Relaxed crystal structures

EuAl2Si2 (P-3m1), relaxed in r2SCAN:
{"group": "P-3m1", "cell": {"a": 4.178, "c": 7.094}, "sites": [["Eu", "1a", 0, 0, 0], ["Al", "2d", "1/3", "2/3", 0.3693], ["Si", "2d", "1/3", "2/3", 0.7317]]}

Eu2O2Br (P-3m1), relaxed in r2SCAN:
{"group": "P-3m1", "cell": {"a": 3.965, "c": 7.407}, "sites": [["Br", "1a", 0, 0, 0], ["Eu", "2d", "1/3", "2/3", 0.3104], ["O", "2d", "1/3", "2/3", 0.6268]]}

Eu2PH2 (P-3m1), relaxed in r2SCAN:
{"group": "P-3m1", "cell": {"a": 4.136, "c": 6.574}, "sites": [["P", "1a", 0, 0, 0], ["Eu", "2d", "1/3", "2/3", 0.2503], ["H", "2d", "1/3", "2/3", 0.6168]]}

Eu2AsH2 (P-3m1), relaxed in r2SCAN:
{"group": "P-3m1", "cell": {"a": 4.153, "c": 6.814}, "sites": [["As", "1a", 0, 0, 0], ["Eu", "2d", "1/3", "2/3", 0.2589], ["H", "2d", "1/3", "2/3", 0.6135]]}

Eu2NBr2 (P-3m1), relaxed in PBE:
{"group": "P-3m1", "cell": {"a": 3.858, "c": 10.749}, "sites": [["N", "1a", 0, 0, 0], ["Eu", "2d", "1/3", "2/3", 0.1276], ["Br", "2d", "1/3", "2/3", 0.6917]]}

Eu2PF2 (P-3m1), relaxed in PBE:
{"group": "P-3m1", "cell": {"a": 4.094, "c": 6.92}, "sites": [["P", "1a", 0, 0, 0], ["Eu", "2d", "1/3", "2/3", 0.2478], ["F", "2d", "1/3", "2/3", 0.6124]]}

Eu2PF2 (P-3m1), relaxed in r2SCAN:
{"group": "P-3m1", "cell": {"a": 4.089, "c": 6.828}, "sites": [["P", "1a", 0, 0, 0], ["Eu", "2d", "1/3", "2/3", 0.25], ["F", "2d", "1/3", "2/3", 0.6127]]}

EuAl2C2 (P-3m1), relaxed in PBE:
{"group": "P-3m1", "cell": {"a": 3.506, "c": 6.403}, "sites": [["Eu", "1a", 0, 0, 0], ["Al", "2d", "1/3", "2/3", 0.3669], ["C", "2d", "1/3", "2/3", 0.705]]}

Eu2PI2 (P-3m1), relaxed in PBE:
{"group": "P-3m1", "cell": {"a": 4.332, "c": 11.595}, "sites": [["P", "1a", 0, 0, 0], ["Eu", "2d", "1/3", "2/3", 0.1394], ["I", "2d", "1/3", "2/3", 0.6865]]}

Eu2PBr2 (P-3m1), relaxed in r2SCAN:
{"group": "P-3m1", "cell": {"a": 4.24, "c": 10.176}, "sites": [["P", "1a", 0, 0, 0], ["Eu", "2d", "1/3", "2/3", 0.1638], ["Br", "2d", "1/3", "2/3", 0.6656]]}

Eu2NF2 (P-3m1), relaxed in PBE:
{"group": "P-3m1", "cell": {"a": 3.761, "c": 6.605}, "sites": [["N", "1a", 0, 0, 0], ["Eu", "2d", "1/3", "2/3", 0.2123], ["F", "2d", "1/3", "2/3", 0.6243]]}
